Relaxed structures from a DFT study of AlMeCl2 adsorbed on bare Co(0001)

They can include metastable forms and reference structures, such as a clean host or a free molecule. Learned potentials proposed many of the starting structures, and made any amorphous part.

A slab (AlCCl2Co64H3, net moment 115.4 μB), relaxed in r2SCAN+rVV10 with the first 32 atoms held:
71
Lattice="9.8533 0 0 -4.9267 8.5332 0 0 0 27" pbc="T T F"
Co 0 1.422 5
Co 2.463 1.422 5
Co 4.927 1.422 5
Co 7.39 1.422 5
Co -1.232 3.555 5
Co 1.232 3.555 5
Co 3.695 3.555 5
Co 6.158 3.555 5
Co -2.463 5.689 5
Co 0 5.689 5
Co 2.463 5.689 5
Co 4.927 5.689 5
Co -3.695 7.822 5
Co -1.232 7.822 5
Co 1.232 7.822 5
Co 3.695 7.822 5
Co 1.232 0.711 7.001
Co 3.695 0.711 7.001
Co 6.158 0.711 7.001
Co 8.622 0.711 7.001
Co 0 2.844 7.001
Co 2.463 2.844 7.001
Co 4.927 2.844 7.001
Co 7.39 2.844 7.001
Co -1.232 4.978 7.001
Co 1.232 4.978 7.001
Co 3.695 4.978 7.001
Co 6.158 4.978 7.001
Co -2.463 7.111 7.001
Co 0 7.111 7.001
Co 2.463 7.111 7.001
Co 4.927 7.111 7.001
Co 4.887 1.444 9.043
Co 3.65 3.579 9.035
Co 2.426 5.702 9.046
Co 1.201 7.833 9.027
Co -0.036 1.445 9.105
Co 2.421 1.427 9.068
Co 7.377 1.454 9.069
Co -1.274 3.574 9.12
Co 1.182 3.563 9.057
Co 6.138 3.563 9.06
Co -2.5 5.704 9.054
Co -0.05 5.705 9.066
Co 4.89 5.717 9.059
Co -3.739 7.842 9.082
Co 3.663 7.842 9.094
Co -1.268 7.854 9.051
Co 6.13 0.688 10.948
Co 3.692 0.752 11.021
Co 0.004 2.882 11.048
Co 2.445 2.858 10.967
Co 4.861 2.88 10.972
Co -1.272 5.035 11.049
Co 1.221 5.002 10.96
Co 3.668 4.987 10.976
Co 6.1 4.989 10.962
Co -2.453 7.119 10.95
Co -0.026 7.146 10.972
Co 2.391 7.112 10.97
Co 1.217 0.736 11.053
Co 8.562 0.697 11.065
Co 7.3 2.828 11.127
Co 4.905 7.115 11.056
Cl -0.002 0.01 12.904
Al 5.732 1.868 12.944
Cl -1.192 3.629 12.914
C 5.771 1.867 14.883
H 6.664 1.352 15.246
H 4.894 1.36 15.293
H 5.787 2.888 15.27

A slab (AlCCl2Co64H3, net moment 115.3 μB), relaxed in r2SCAN+rVV10 with the first 32 atoms held:
71
Lattice="9.8533 0 0 -4.9267 8.5332 0 0 0 27" pbc="T T F"
Co 0 1.422 5
Co 2.463 1.422 5
Co 4.927 1.422 5
Co 7.39 1.422 5
Co -1.232 3.555 5
Co 1.232 3.555 5
Co 3.695 3.555 5
Co 6.158 3.555 5
Co -2.463 5.689 5
Co 0 5.689 5
Co 2.463 5.689 5
Co 4.927 5.689 5
Co -3.695 7.822 5
Co -1.232 7.822 5
Co 1.232 7.822 5
Co 3.695 7.822 5
Co 1.232 0.711 7.001
Co 3.695 0.711 7.001
Co 6.158 0.711 7.001
Co 8.622 0.711 7.001
Co 0 2.844 7.001
Co 2.463 2.844 7.001
Co 4.927 2.844 7.001
Co 7.39 2.844 7.001
Co -1.232 4.978 7.001
Co 1.232 4.978 7.001
Co 3.695 4.978 7.001
Co 6.158 4.978 7.001
Co -2.463 7.111 7.001
Co 0 7.111 7.001
Co 2.463 7.111 7.001
Co 4.927 7.111 7.001
Co 2.419 1.439 9.05
Co 3.65 3.582 9.043
Co 6.12 3.574 9.037
Co 4.889 5.714 9.044
Co -3.738 7.842 9.039
Co -1.251 7.842 9.048
Co 4.897 1.438 9.064
Co 7.352 1.435 9.056
Co -0.034 1.455 9.062
Co -1.262 3.581 9.092
Co 1.189 3.579 9.088
Co -2.486 5.695 9.05
Co -0.039 5.713 9.117
Co 2.412 5.71 9.076
Co 1.2 7.84 9.095
Co 3.647 7.838 9.064
Co 1.199 0.693 10.993
Co 3.636 0.735 10.963
Co 8.623 0.729 10.963
Co 6.131 0.774 11.046
Co 2.472 2.845 10.961
Co 4.899 2.873 10.965
Co 7.323 2.853 10.959
Co 1.215 4.969 11.037
Co 3.688 5.001 10.977
Co 6.128 4.972 10.979
Co -2.477 7.14 10.961
Co 4.895 7.125 11.002
Co -0.046 2.847 11.056
Co -1.301 5.013 11.131
Co 2.481 7.102 11.058
Co -0.085 7.15 11.051
Cl 0.023 4.252 12.914
Al -3.599 6.372 12.929
Cl 1.215 7.857 12.871
C -3.571 6.373 14.868
H -2.932 5.569 15.241
H 5.279 6.227 15.274
H -3.184 7.321 15.252

A slab (AlCCl2Co64H3, net moment 115.6 μB), relaxed in r2SCAN+rVV10 with the first 32 atoms held:
71
Lattice="9.8533 0 0 -4.9267 8.5332 0 0 0 27" pbc="T T F"
Co 0 1.422 5
Co 2.463 1.422 5
Co 4.927 1.422 5
Co 7.39 1.422 5
Co -1.232 3.555 5
Co 1.232 3.555 5
Co 3.695 3.555 5
Co 6.158 3.555 5
Co -2.463 5.689 5
Co 0 5.689 5
Co 2.463 5.689 5
Co 4.927 5.689 5
Co -3.695 7.822 5
Co -1.232 7.822 5
Co 1.232 7.822 5
Co 3.695 7.822 5
Co 1.232 0.711 7.001
Co 3.695 0.711 7.001
Co 6.158 0.711 7.001
Co 8.622 0.711 7.001
Co 0 2.844 7.001
Co 2.463 2.844 7.001
Co 4.927 2.844 7.001
Co 7.39 2.844 7.001
Co -1.232 4.978 7.001
Co 1.232 4.978 7.001
Co 3.695 4.978 7.001
Co 6.158 4.978 7.001
Co -2.463 7.111 7.001
Co 0 7.111 7.001
Co 2.463 7.111 7.001
Co 4.927 7.111 7.001
Co -1.266 3.574 9.048
Co 6.126 3.572 9.035
Co -0.028 1.441 9.05
Co 2.436 1.442 9.059
Co 4.878 1.442 9.064
Co 7.351 1.44 9.05
Co 1.196 3.585 9.06
Co 3.66 3.589 9.071
Co -2.491 5.724 9.058
Co -0.027 5.72 9.075
Co 2.426 5.709 9.1
Co 4.867 5.714 9.052
Co -3.716 7.836 9.075
Co -1.272 7.845 9.11
Co 1.191 7.836 9.073
Co 3.649 7.842 9.056
Co 6.1 5.009 10.949
Co 1.172 0.741 10.966
Co 6.153 0.749 10.963
Co 8.589 0.731 10.975
Co 3.67 0.782 11.047
Co 2.432 2.846 10.956
Co 7.36 2.849 11.002
Co -0.048 2.867 10.991
Co 4.927 2.875 10.994
Co -1.259 4.961 10.98
Co 1.153 4.968 11.045
Co -0.024 7.12 11.035
Co 4.91 7.139 10.963
Co 2.437 7.173 11.039
Co 3.711 4.971 11.072
Co -2.536 7.074 11.121
Al 7.177 4.275 12.929
Cl 2.408 5.717 12.869
Cl -1.199 7.911 12.899
C 7.235 4.391 14.864
H -1.84 5.092 15.177
H 7.456 3.418 15.309
H 6.281 4.744 15.263

A slab (AlCCl2Co64H3, net moment 115.4 μB), relaxed in r2SCAN+rVV10 with the first 32 atoms held:
71
Lattice="9.8533 0 0 -4.9267 8.5332 0 0 0 27" pbc="T T F"
Co 0 1.422 5
Co 2.463 1.422 5
Co 4.927 1.422 5
Co 7.39 1.422 5
Co -1.232 3.555 5
Co 1.232 3.555 5
Co 3.695 3.555 5
Co 6.158 3.555 5
Co -2.463 5.689 5
Co 0 5.689 5
Co 2.463 5.689 5
Co 4.927 5.689 5
Co -3.695 7.822 5
Co -1.232 7.822 5
Co 1.232 7.822 5
Co 3.695 7.822 5
Co 1.232 0.711 7.001
Co 3.695 0.711 7.001
Co 6.158 0.711 7.001
Co 8.622 0.711 7.001
Co 0 2.844 7.001
Co 2.463 2.844 7.001
Co 4.927 2.844 7.001
Co 7.39 2.844 7.001
Co -1.232 4.978 7.001
Co 1.232 4.978 7.001
Co 3.695 4.978 7.001
Co 6.158 4.978 7.001
Co -2.463 7.111 7.001
Co 0 7.111 7.001
Co 2.463 7.111 7.001
Co 4.927 7.111 7.001
Co 7.35 1.444 9.043
Co 6.113 3.58 9.035
Co 4.889 5.702 9.046
Co 3.664 7.833 9.027
Co 2.427 1.445 9.105
Co 4.885 1.427 9.068
Co -0.014 1.454 9.07
Co -1.252 3.563 9.06
Co 1.19 3.574 9.12
Co 3.646 3.563 9.057
Co -2.5 5.717 9.059
Co -0.036 5.704 9.054
Co 2.413 5.705 9.066
Co -3.728 7.843 9.094
Co -1.276 7.842 9.082
Co 1.195 7.854 9.051
Co 8.593 0.688 10.949
Co 6.156 0.752 11.021
Co 2.467 2.882 11.048
Co 4.908 2.858 10.966
Co 7.323 2.881 10.97
Co -1.29 4.989 10.962
Co 1.191 5.036 11.049
Co 3.684 5.002 10.96
Co 6.131 4.987 10.976
Co 0.01 7.119 10.95
Co 2.437 7.146 10.972
Co 4.854 7.112 10.97
Co 1.172 0.697 11.064
Co 3.68 0.736 11.053
Co -0.09 2.827 11.127
Co -2.486 7.114 11.056
Cl 2.461 0.01 12.904
Al 8.19 1.869 12.944
Cl 1.273 3.631 12.913
C 8.225 1.877 14.882
H 9.075 1.298 15.252
H 7.311 1.443 15.294
H -1.534 2.897 15.261

A slab (AlCCl2Co64H3, net moment 115.4 μB), relaxed in r2SCAN+rVV10 with the first 32 atoms held:
71
Lattice="9.8533 0 0 -4.9267 8.5332 0 0 0 27" pbc="T T F"
Co 0 1.422 5
Co 2.463 1.422 5
Co 4.927 1.422 5
Co 7.39 1.422 5
Co -1.232 3.555 5
Co 1.232 3.555 5
Co 3.695 3.555 5
Co 6.158 3.555 5
Co -2.463 5.689 5
Co 0 5.689 5
Co 2.463 5.689 5
Co 4.927 5.689 5
Co -3.695 7.822 5
Co -1.232 7.822 5
Co 1.232 7.822 5
Co 3.695 7.822 5
Co 1.232 0.711 7.001
Co 3.695 0.711 7.001
Co 6.158 0.711 7.001
Co 8.622 0.711 7.001
Co 0 2.844 7.001
Co 2.463 2.844 7.001
Co 4.927 2.844 7.001
Co 7.39 2.844 7.001
Co -1.232 4.978 7.001
Co 1.232 4.978 7.001
Co 3.695 4.978 7.001
Co 6.158 4.978 7.001
Co -2.463 7.111 7.001
Co 0 7.111 7.001
Co 2.463 7.111 7.001
Co 4.927 7.111 7.001
Co 2.435 1.438 9.044
Co 3.669 3.588 9.031
Co 4.887 1.436 9.06
Co 7.364 1.441 9.076
Co -0.046 1.454 9.078
Co -1.264 3.577 9.124
Co 1.179 3.567 9.051
Co 6.134 3.562 9.057
Co -2.481 5.701 9.06
Co -0.041 5.705 9.062
Co 2.427 5.715 9.065
Co 4.896 5.718 9.065
Co -3.746 7.829 9.05
Co 1.207 7.836 9.051
Co 3.662 7.842 9.107
Co -1.266 7.853 9.053
Co 1.229 0.707 10.955
Co 6.093 0.741 10.957
Co 8.596 0.74 11.049
Co 7.326 2.839 11.047
Co 2.469 2.883 10.95
Co 4.889 2.859 10.977
Co 1.223 4.985 10.966
Co 3.669 4.963 10.967
Co 6.119 4.997 10.954
Co -2.496 7.14 10.96
Co -0.045 7.133 10.956
Co 2.376 7.107 11.044
Co 3.631 0.735 11.05
Co 0.035 2.828 11.126
Co -1.256 5.034 11.058
Co 4.934 7.109 11.069
Al 1.664 1.97 12.948
Cl -1.327 3.604 12.908
Cl 3.611 7.796 12.888
C 1.57 1.915 14.883
H 0.755 1.26 15.203
H 2.5 1.538 15.313
H 1.382 2.911 15.29

A slab (AlCCl2Co64H3, net moment 115.4 μB), relaxed in r2SCAN+rVV10 with the first 32 atoms held:
71
Lattice="9.8533 0 0 -4.9267 8.5332 0 0 0 27" pbc="T T F"
Co 0 1.422 5
Co 2.463 1.422 5
Co 4.927 1.422 5
Co 7.39 1.422 5
Co -1.232 3.555 5
Co 1.232 3.555 5
Co 3.695 3.555 5
Co 6.158 3.555 5
Co -2.463 5.689 5
Co 0 5.689 5
Co 2.463 5.689 5
Co 4.927 5.689 5
Co -3.695 7.822 5
Co -1.232 7.822 5
Co 1.232 7.822 5
Co 3.695 7.822 5
Co 1.232 0.711 7.001
Co 3.695 0.711 7.001
Co 6.158 0.711 7.001
Co 8.622 0.711 7.001
Co 0 2.844 7.001
Co 2.463 2.844 7.001
Co 4.927 2.844 7.001
Co 7.39 2.844 7.001
Co -1.232 4.978 7.001
Co 1.232 4.978 7.001
Co 3.695 4.978 7.001
Co 6.158 4.978 7.001
Co -2.463 7.111 7.001
Co 0 7.111 7.001
Co 2.463 7.111 7.001
Co 4.927 7.111 7.001
Co 4.889 1.442 9.043
Co -3.734 7.842 9.045
Co 2.43 1.444 9.051
Co -0.042 1.456 9.051
Co 7.355 1.452 9.062
Co -1.271 3.575 9.098
Co 1.191 3.581 9.08
Co 3.652 3.59 9.063
Co 6.131 3.573 9.06
Co -2.49 5.699 9.052
Co -0.033 5.7 9.079
Co 2.428 5.708 9.101
Co 4.88 5.709 9.069
Co -1.264 7.844 9.051
Co 1.207 7.831 9.062
Co 3.653 7.835 9.07
Co 1.184 0.742 10.983
Co 3.684 0.738 11.012
Co 6.119 0.732 10.963
Co 8.601 0.709 10.963
Co 2.442 2.815 10.982
Co 4.894 2.85 10.961
Co -1.271 5.047 11.048
Co 1.187 4.988 11.027
Co 6.118 5.014 10.959
Co -2.49 7.111 10.99
Co -0.066 7.158 10.978
Co 4.947 7.158 10.995
Co 0.011 2.828 11.052
Co 7.32 2.84 11.053
Co 3.708 4.965 11.055
Co 2.427 7.18 11.053
Al 2.387 0.013 12.937
Cl -1.256 3.573 12.868
Cl 2.427 5.702 12.871
C -2.564 8.526 14.877
H -3.178 7.702 15.247
H 1.952 0.926 15.271
H -1.554 8.403 15.277

A slab (AlCCl2Co64H3, net moment 103.6 μB), relaxed in rev-vdW-DF2 with the first 32 atoms held:
71
Lattice="9.8918 0 0 -4.9459 8.5665 0 0 0 27.1053" pbc="T T F"
Co 0 1.428 5.019
Co 2.473 1.428 5.019
Co 4.946 1.428 5.019
Co 7.419 1.428 5.019
Co -1.237 3.569 5.019
Co 1.237 3.569 5.019
Co 3.709 3.569 5.019
Co 6.182 3.569 5.019
Co -2.473 5.711 5.019
Co 0 5.711 5.019
Co 2.473 5.711 5.019
Co 4.946 5.711 5.019
Co -3.709 7.853 5.019
Co -1.237 7.853 5.019
Co 1.237 7.853 5.019
Co 3.709 7.853 5.019
Co 1.237 0.714 7.028
Co 3.709 0.714 7.028
Co 6.182 0.714 7.028
Co 8.656 0.714 7.028
Co 0 2.855 7.028
Co 2.473 2.855 7.028
Co 4.946 2.855 7.028
Co 7.419 2.855 7.028
Co -1.237 4.997 7.028
Co 1.237 4.997 7.028
Co 3.709 4.997 7.028
Co 6.182 4.997 7.028
Co -2.473 7.139 7.028
Co 0 7.139 7.028
Co 2.473 7.139 7.028
Co 4.946 7.139 7.028
Co 2.476 1.428 9.049
Co 4.953 1.426 9.047
Co -3.71 7.848 9.046
Co 0.004 1.434 9.055
Co 7.423 1.434 9.071
Co -1.232 3.566 9.094
Co 1.236 3.572 9.078
Co 3.714 3.578 9.07
Co 6.193 3.563 9.073
Co -2.461 5.703 9.057
Co 0.004 5.701 9.079
Co 2.478 5.71 9.091
Co 4.943 5.705 9.072
Co -1.23 7.849 9.051
Co 1.249 7.843 9.068
Co 3.705 7.843 9.071
Co 1.23 0.715 10.997
Co 3.734 0.727 10.999
Co 6.174 0.716 10.995
Co 8.667 0.691 10.988
Co 2.483 2.803 11.005
Co 4.945 2.844 10.999
Co 1.236 4.995 11.031
Co 6.168 5.014 10.991
Co -2.475 7.128 10.996
Co -0.041 7.17 11.006
Co 4.992 7.163 11.009
Co 0.035 2.825 11.059
Co 7.387 2.836 11.066
Co -1.246 5.035 11.056
Co 3.746 4.974 11.064
Co 2.469 7.179 11.06
Al 2.503 0.013 12.944
Cl -1.223 3.571 12.877
Cl 2.465 5.712 12.88
C 2.493 0.01 14.897
H 2.313 1.025 15.284
H -3.244 7.915 15.281
H -1.486 8.224 15.288

A slab (AlCCl2Co64H3, net moment 105.6 μB), relaxed in vdW-DF2 with the first 32 atoms held:
71
Lattice="10.2031 0 0 -5.1016 8.8362 0 0 0 27.9585" pbc="T T F"
Co 0 1.472 5.178
Co 2.55 1.472 5.178
Co 5.102 1.472 5.178
Co 7.652 1.472 5.178
Co -1.276 3.681 5.178
Co 1.276 3.681 5.178
Co 3.826 3.681 5.178
Co 6.377 3.681 5.178
Co -2.55 5.891 5.178
Co 0 5.891 5.178
Co 2.55 5.891 5.178
Co 5.102 5.891 5.178
Co -3.826 8.1 5.178
Co -1.276 8.1 5.178
Co 1.276 8.1 5.178
Co 3.826 8.1 5.178
Co 1.276 0.736 7.249
Co 3.826 0.736 7.249
Co 6.377 0.736 7.249
Co 8.928 0.736 7.249
Co 0 2.945 7.249
Co 2.55 2.945 7.249
Co 5.102 2.945 7.249
Co 7.652 2.945 7.249
Co -1.276 5.155 7.249
Co 1.276 5.155 7.249
Co 3.826 5.155 7.249
Co 6.377 5.155 7.249
Co -2.55 7.363 7.249
Co 0 7.363 7.249
Co 2.55 7.363 7.249
Co 5.102 7.363 7.249
Co 0.01 1.48 9.343
Co 2.558 1.466 9.341
Co 5.108 1.468 9.332
Co -2.533 5.882 9.345
Co -3.82 8.096 9.335
Co -1.269 8.098 9.342
Co 7.661 1.482 9.359
Co -1.269 3.676 9.391
Co 1.276 3.684 9.37
Co 3.834 3.694 9.355
Co 6.395 3.673 9.361
Co 0.008 5.876 9.37
Co 2.56 5.888 9.389
Co 5.098 5.882 9.358
Co 1.295 8.086 9.353
Co 3.823 8.086 9.357
Co 6.37 0.738 11.333
Co 8.944 0.706 11.323
Co 2.567 2.887 11.335
Co 5.102 2.932 11.336
Co 6.36 5.176 11.327
Co -0.042 7.398 11.335
Co 5.158 7.39 11.341
Co 1.269 0.739 11.365
Co 3.854 0.749 11.373
Co 0.05 2.905 11.41
Co 7.61 2.917 11.421
Co 3.878 5.12 11.418
Co -1.284 5.208 11.407
Co 1.276 5.151 11.376
Co -2.55 7.349 11.363
Co 2.547 7.42 11.413
Al 2.565 0.001 13.328
Cl -1.251 3.688 13.331
Cl 2.542 5.896 13.336
C -2.549 8.826 15.296
H 2.514 1.01 15.686
H -3.419 8.282 15.671
H -1.648 8.343 15.683
